Relaxed structures: amorphous Fe84B11Co5

A learned potential made each cell by melting and quenching, and DFT then relaxed it at 0 K.

A cell of the glass, with its volume free (11 B, 5 Co and 84 Fe atoms), relaxed in r2SCAN:
100
Lattice="10.4015 0 0 0 10.4015 0 0 0 10.4015" pbc="T T T"
Fe 5.599 1.944 0.171
Fe 3.229 0.916 0.33
Fe 1.055 0.048 0.371
Fe 2.278 4.71 0.414
B 2.763 6.963 0.355
Fe 6.935 8.526 0.509
Fe 9.153 9.46 0.478
Fe 6.696 6.09 0.698
Fe 9.704 3.088 0.802
Fe 5.262 10.087 0.84
Fe 4.478 3.961 1.039
Fe 7.761 1.2 1.095
Fe 4.755 7.69 1.122
Fe 7.018 3.699 1.327
Fe 9.026 5.292 1.418
Fe 0.799 6.517 1.401
Fe 2.641 8.815 1.457
Fe 1.768 2.403 1.616
Fe 8.445 7.496 1.991
Fe 9.917 0.769 2.083
Fe 0.256 8.694 2.293
Fe 4.146 1.811 2.41
Fe 2.972 6.493 2.45
Fe 7.655 9.656 2.498
Fe 0.568 4.43 2.644
Fe 5.163 5.705 2.619
Fe 1.972 0.315 2.882
Co 6.318 1.352 2.926
Fe 3.006 4.002 2.887
Fe 4.494 9.353 2.978
Fe 8.426 3.154 3.25
Fe 7.51 5.454 3.334
Fe 6.264 7.624 3.409
Fe 9.854 6.519 3.545
Fe 5.736 3.602 3.575
B 2.555 2.128 3.782
Fe 0.302 2.231 3.859
Fe 8.445 0.877 4.083
B 3.87 5.156 4.232
Fe 0 9.88 4.252
Fe 2.23 8.771 4.406
Fe 1.657 6.098 4.45
Fe 4.131 0.671 4.64
Fe 8.39 8.495 4.644
Fe 6.469 9.991 4.558
Fe 4.063 7.166 4.824
Fe 1.734 3.779 4.941
B 7.493 4.065 4.997
Fe 3.952 3.068 5.136
Fe 9.694 4.59 5.134
B 4.697 9.118 5.096
Fe 5.7 5.326 5.422
B 10.118 1.005 5.519
Fe 1.886 1.11 5.532
Fe 6.329 2.125 5.463
Co 7.906 6.227 5.553
Fe 10.253 7.269 5.715
Fe 8.729 2.493 5.88
B 0.342 2.793 6.049
Fe 6.169 7.866 6.078
Fe 3.192 5.203 6.229
Fe 8.318 0.133 6.529
Fe 0.71 9.538 6.53
Fe 2.201 7.428 6.562
Fe 3.437 9.476 6.79
Fe 5.799 10.194 6.769
Fe 4.002 1.558 6.998
Fe 0.914 5.173 6.969
Fe 2.085 2.933 7.245
Fe 7.424 4.021 7.197
Fe 8.286 8.2 7.266
Fe 4.85 4.008 7.358
Fe 0.084 1.313 7.477
Fe 4.417 6.853 7.457
Fe 9.027 5.801 7.564
B 8.389 1.781 7.866
Fe 6.126 2.048 8.003
Fe 0.28 7.348 8.019
Fe 9.834 3.481 8.134
Fe 6.626 6.192 8.106
B 1.709 8.845 8.211
Co 2.191 0.514 8.419
Fe 9.95 9.485 8.64
B 1.794 4.252 8.745
Fe 5.869 8.453 8.7
Fe 2.374 6.237 8.765
Fe 4.689 0.25 8.901
Co 7.31 0.254 9.102
Fe 3.684 2.927 9.23
B 7.965 8.799 9.181
Fe 3.411 8.57 9.402
Fe 5.977 4.167 9.471
Fe 7.815 2.684 9.577
Co 8.247 4.872 9.63
Fe 9.623 1.201 9.69
Fe 1.282 2.475 9.664
Fe 0.185 5.285 9.696
Fe 4.478 5.965 9.866
Fe 8.916 7.148 9.852
Fe 1.045 8.104 10.116

A cell of the glass, with its volume free (11 B, 5 Co and 84 Fe atoms), relaxed in r2SCAN:
100
Lattice="10.387 0 0 0 10.387 0 0 0 10.387" pbc="T T T"
Fe 6.371 1.866 0.065
Fe 0.917 3.241 0.129
Co 9.529 4.965 0.146
Fe 2.255 0.879 0.158
Fe 8.948 2.595 0.608
Fe 3.463 6.906 0.731
Fe 0.859 9.313 0.935
Fe 8.385 0.321 1.03
Fe 5.014 3.748 1.129
Fe 9.856 7.047 1.201
Fe 5.952 9.893 1.206
Fe 4.348 1.293 1.27
Fe 3.375 9.337 1.347
Fe 5.829 6.028 1.375
Fe 1.361 5.319 1.477
Fe 2.666 3.003 1.624
Fe 7.329 3.902 1.626
Fe 0.444 1.443 1.735
Fe 7.4 8.088 1.709
B 9.347 8.96 1.807
Fe 6.562 1.644 2.367
Fe 10.056 3.903 2.51
Fe 8.185 5.838 2.479
Fe 3.505 5.115 2.604
Co 1.855 7.372 2.635
Fe 4.8 7.851 2.642
Fe 2.439 0.768 2.872
B 0.038 6.123 2.98
Fe 8.844 1.828 3.13
Fe 4.687 10.324 3.223
Fe 8.167 9.846 3.292
Fe 4.548 2.638 3.368
Fe 0.322 9.763 3.372
Fe 9.241 7.714 3.527
B 6.296 9.143 3.529
Fe 5.689 4.884 3.6
B 0.445 1.495 3.875
Fe 1.996 2.872 3.882
Co 7.672 3.674 4.057
Fe 6.692 7.145 4.119
Fe 1.374 5.081 4.249
Fe 2.746 9.051 4.195
Fe 3.511 6.672 4.415
Fe 6.489 0.814 4.621
Fe 9.291 5.392 4.575
Fe 0.807 7.291 4.937
Fe 9.391 0.569 5.12
Fe 3.959 1.082 5.113
Fe 9.99 3.107 5.112
Fe 3.676 4.163 5.098
B 9.569 8.947 5.143
Fe 4.998 8.671 5.247
B 8.044 2.161 5.319
Fe 7.516 9.142 5.499
Fe 7.111 5.34 5.638
Fe 1.625 1.292 5.732
Fe 5.901 2.927 5.77
Fe 1.027 9.467 5.878
Fe 8.808 7.256 6.128
B 6.603 7.373 6.263
B 3.251 7.689 6.276
Fe 2.293 5.846 6.374
Fe 4.919 6.031 6.365
Fe 1.567 3.569 6.476
Fe 7.68 0.882 6.849
Fe 10.156 5.343 6.766
Fe 3.303 9.696 6.814
Fe 5.536 0.165 6.914
Fe 8.067 3.546 7.004
Fe 10.127 1.584 7.163
Co 3.63 1.779 7.263
B 6.048 4.36 7.446
Fe 1.287 7.776 7.541
Fe 9.59 9.499 7.474
Fe 3.805 4.148 7.657
Fe 5.123 8.177 7.735
Fe 7.166 6.077 7.867
Fe 7.505 8.444 7.912
Fe 5.911 2.31 8.146
Fe 1.618 0.092 8.179
Fe 3.348 6.649 8.421
Co 1.785 2.434 8.519
Fe 9.871 3.404 8.648
Fe 1.302 5.104 8.615
B 8.84 5.158 8.56
Fe 9.617 7.073 8.662
Fe 8.278 1.637 8.922
Fe 5.269 5.427 9.222
B 0.485 8.931 9.163
Fe 6.797 10.149 9.243
Fe 4.404 0.181 9.268
Fe 2.806 8.816 9.438
Fe 7.281 3.992 9.456
Fe 10.305 0.746 9.691
Fe 3.899 2.597 9.655
Fe 1.273 7.087 10.05
Fe 5.471 8.008 10.121
Fe 8.887 8.862 10.055
Fe 3.094 4.755 10.187
Fe 7.696 6.498 10.192

A cell of the glass, with its volume free (11 B, 5 Co and 84 Fe atoms), relaxed in r2SCAN:
100
Lattice="10.411 0 0 0 10.411 0 0 0 10.411" pbc="T T T"
Fe 0.759 2.717 0.166
Fe 7.348 4.179 0.204
Fe 3.512 5.791 0.21
Fe 2.747 9.586 0.265
Fe 3.393 1.506 0.601
Co 5.039 10.194 0.712
Fe 8.966 1.909 0.848
Fe 1.162 5.106 0.866
Fe 6.669 8.481 1.009
Fe 9.206 9.64 1.083
Fe 7.924 6.523 1.294
B 0.921 9.084 1.333
Fe 0.929 0.711 1.441
Fe 5.573 5.986 1.364
Fe 10.101 7.241 1.434
Fe 5.026 3.725 1.531
Fe 4.243 7.914 1.519
Fe 1.963 7.388 1.641
Fe 9.354 4.453 1.656
Fe 7.137 0.372 1.785
Fe 2.486 3.395 1.914
Fe 7.331 2.639 2.32
Fe 4.932 1.451 2.526
Fe 3.149 5.602 2.681
Fe 2.633 9.636 2.688
Co 7.139 4.894 2.817
Co 5.49 9.429 2.941
Fe 0.359 2.63 3.038
Fe 9.158 0.781 3.177
Fe 0.139 9.023 3.187
B 4.054 3.33 3.335
Fe 8.046 8.937 3.327
Fe 2.708 1.571 3.39
Fe 0.704 5.039 3.419
Fe 8.982 6.515 3.545
Fe 6.439 7.171 3.463
B 0.964 0.485 3.596
Fe 4.998 5.286 3.97
Fe 3.968 7.839 4.007
Fe 5.958 3.239 4.094
Fe 1.429 7.169 4.141
Fe 6.667 0.826 4.204
Fe 8.834 3.832 4.152
Fe 2.68 3.874 4.674
Fe 4.179 10.322 4.708
B 10.391 10.362 4.942
Fe 6.135 8.984 5.249
Fe 1.931 9.375 5.17
Co 4.358 2.077 5.327
Fe 1.52 1.429 5.426
Fe 9.511 1.782 5.476
Fe 7.179 5.068 5.467
Fe 3.29 6.087 5.53
Fe 10.032 8.374 5.457
Fe 0.573 3.621 5.568
B 1.381 5.443 5.597
Fe 9.75 5.874 5.612
Fe 8.331 10.178 5.56
Fe 7.879 7.489 5.696
Fe 5.5 6.685 5.87
Fe 6.957 2.425 6.019
B 2.792 2.719 6.517
Fe 4.828 4.234 6.506
Fe 4.033 8.61 6.579
Fe 8.911 3.72 6.736
Fe 1.565 7.177 6.711
Fe 5.832 0.447 6.852
Fe 3.052 0.534 6.952
Fe 0.305 10.225 7.183
Fe 2.483 4.569 7.387
Fe 0.188 5.154 7.6
B 5.965 5.601 7.643
Fe 8.43 1.439 7.656
Fe 6.182 7.881 7.684
Fe 8.118 9.331 7.706
Fe 0.811 2.496 7.761
Fe 8.147 5.859 7.79
Fe 9.899 7.614 7.773
Fe 4.27 2.335 8.099
Fe 6.891 3.642 8.113
Fe 3.932 6.443 8.131
Fe 2.342 8.83 8.263
Fe 4.487 10.379 8.871
Fe 1.515 6.422 9.129
Fe 1.928 0.85 9.167
Fe 9.33 3.525 9.162
B 0.9 4.341 9.261
Fe 5.038 4.42 9.331
B 6.455 8.99 9.32
Fe 9.881 0.705 9.388
B 7.831 2.233 9.509
Fe 6.519 6.365 9.571
Co 4.676 8.13 9.635
Fe 2.825 3.584 9.716
Fe 8.388 8.06 9.711
Fe 7.467 0.203 9.833
Fe 9.546 5.891 9.849
Fe 0.474 8.783 9.768
B 2.77 7.662 10.069
Fe 5.909 2.03 10.349

A cell of the glass, with its volume free (11 B, 5 Co and 84 Fe atoms), relaxed in r2SCAN:
100
Lattice="10.3928 0 0 0 10.3928 0 0 0 10.3928" pbc="T T T"
Fe 2.471 4.21 0.015
B 8.661 1.08 0.123
Fe 0.33 5.16 0.662
Fe 6.639 1.024 0.918
Fe 6.338 6.253 0.884
Fe 9.879 7.434 0.936
Fe 3.388 8.659 0.916
B 2.215 0.012 1.003
Fe 0.406 1.01 1.049
Co 7.046 3.615 0.985
Fe 2.727 2.126 1.051
B 0.908 3.171 1.098
Fe 2.031 6.768 1.133
Fe 9.029 9.676 1.08
Fe 4.297 0.38 1.184
Fe 6.11 8.962 1.172
Fe 4.617 4.283 1.466
B 5.023 2.225 1.603
B 7.845 7.887 1.633
Fe 8.469 1.623 2.229
Fe 9.65 3.778 2.236
Fe 4.43 6.634 2.181
Fe 8.443 5.88 2.286
Fe 1.082 8.856 2.339
Fe 2.096 4.396 2.566
Fe 2.536 0.279 3.037
Fe 6.309 2.908 3.043
Fe 7.49 9.827 2.991
Fe 1.059 2.207 3.124
Fe 0.426 6.271 3.065
Fe 4.381 8.932 3.137
Fe 3.754 2.346 3.204
Fe 9.214 8.145 3.206
Fe 5.528 0.686 3.351
Fe 6.373 5.285 3.377
Fe 6.649 7.612 3.412
Fe 10.152 0.102 3.614
Fe 2.567 7.34 3.59
B 9.519 2.377 3.756
Fe 4.152 4.544 3.924
Fe 8.06 3.655 4.414
Fe 0.142 4.259 4.44
Fe 8.004 1.181 4.664
Fe 8.772 6.204 4.75
Fe 4.621 6.627 4.807
B 1.525 0.994 4.877
Co 0.399 8.002 4.936
Fe 2.068 5.474 5.041
Fe 2.481 2.937 5.126
Fe 2.198 9.46 5.127
Fe 8.195 9.023 5.249
Fe 3.798 0.755 5.27
Fe 5.3 2.718 5.269
Fe 5.152 8.825 5.381
Fe 10.264 2.137 5.565
Co 6.133 0.415 5.87
Fe 6.488 4.82 5.972
Fe 6.881 7.104 5.968
Fe 10.365 10.246 6.104
Fe 2.667 7.507 6.277
Fe 9.123 4.346 6.424
Fe 3.888 4.684 6.399
Fe 0.258 6.32 6.557
Fe 7.315 2.525 6.692
Co 1.167 3.787 6.831
Fe 8.31 0.383 7.098
Fe 1.891 1.133 7.065
Fe 4.691 6.895 7.307
Fe 3.869 9.52 7.393
Fe 4.638 1.625 7.527
Fe 9.135 8.534 7.538
Co 8.494 6.32 7.632
Fe 6.542 8.802 7.558
Fe 1.289 9.02 7.687
B 6.424 0.55 7.831
Fe 2.25 5.64 7.819
Fe 9.599 2.384 7.862
Fe 5.476 3.893 7.989
Fe 3.011 3.224 8.247
Fe 7.831 4.133 8.452
Fe 10.336 4.695 8.642
Fe 6.443 6.125 8.607
Fe 10.178 0.353 9.01
Fe 2.83 7.732 9.041
Fe 7.171 1.975 9.121
Fe 0.173 7.046 9.055
Fe 5.22 0.035 9.422
Fe 2.726 0.434 9.36
Fe 1.092 2.414 9.409
Fe 7.668 10.01 9.383
Fe 4.2 5.625 9.646
Fe 5.178 8.019 9.565
B 9.544 8.82 9.602
B 1.787 5.953 9.706
Fe 7.836 7.733 9.842
B 6.076 4.547 9.932
Fe 4.772 2.61 9.952
Fe 8.437 5.454 10.251
Fe 1.086 9.055 10.3
Fe 9.287 3.01 10.363
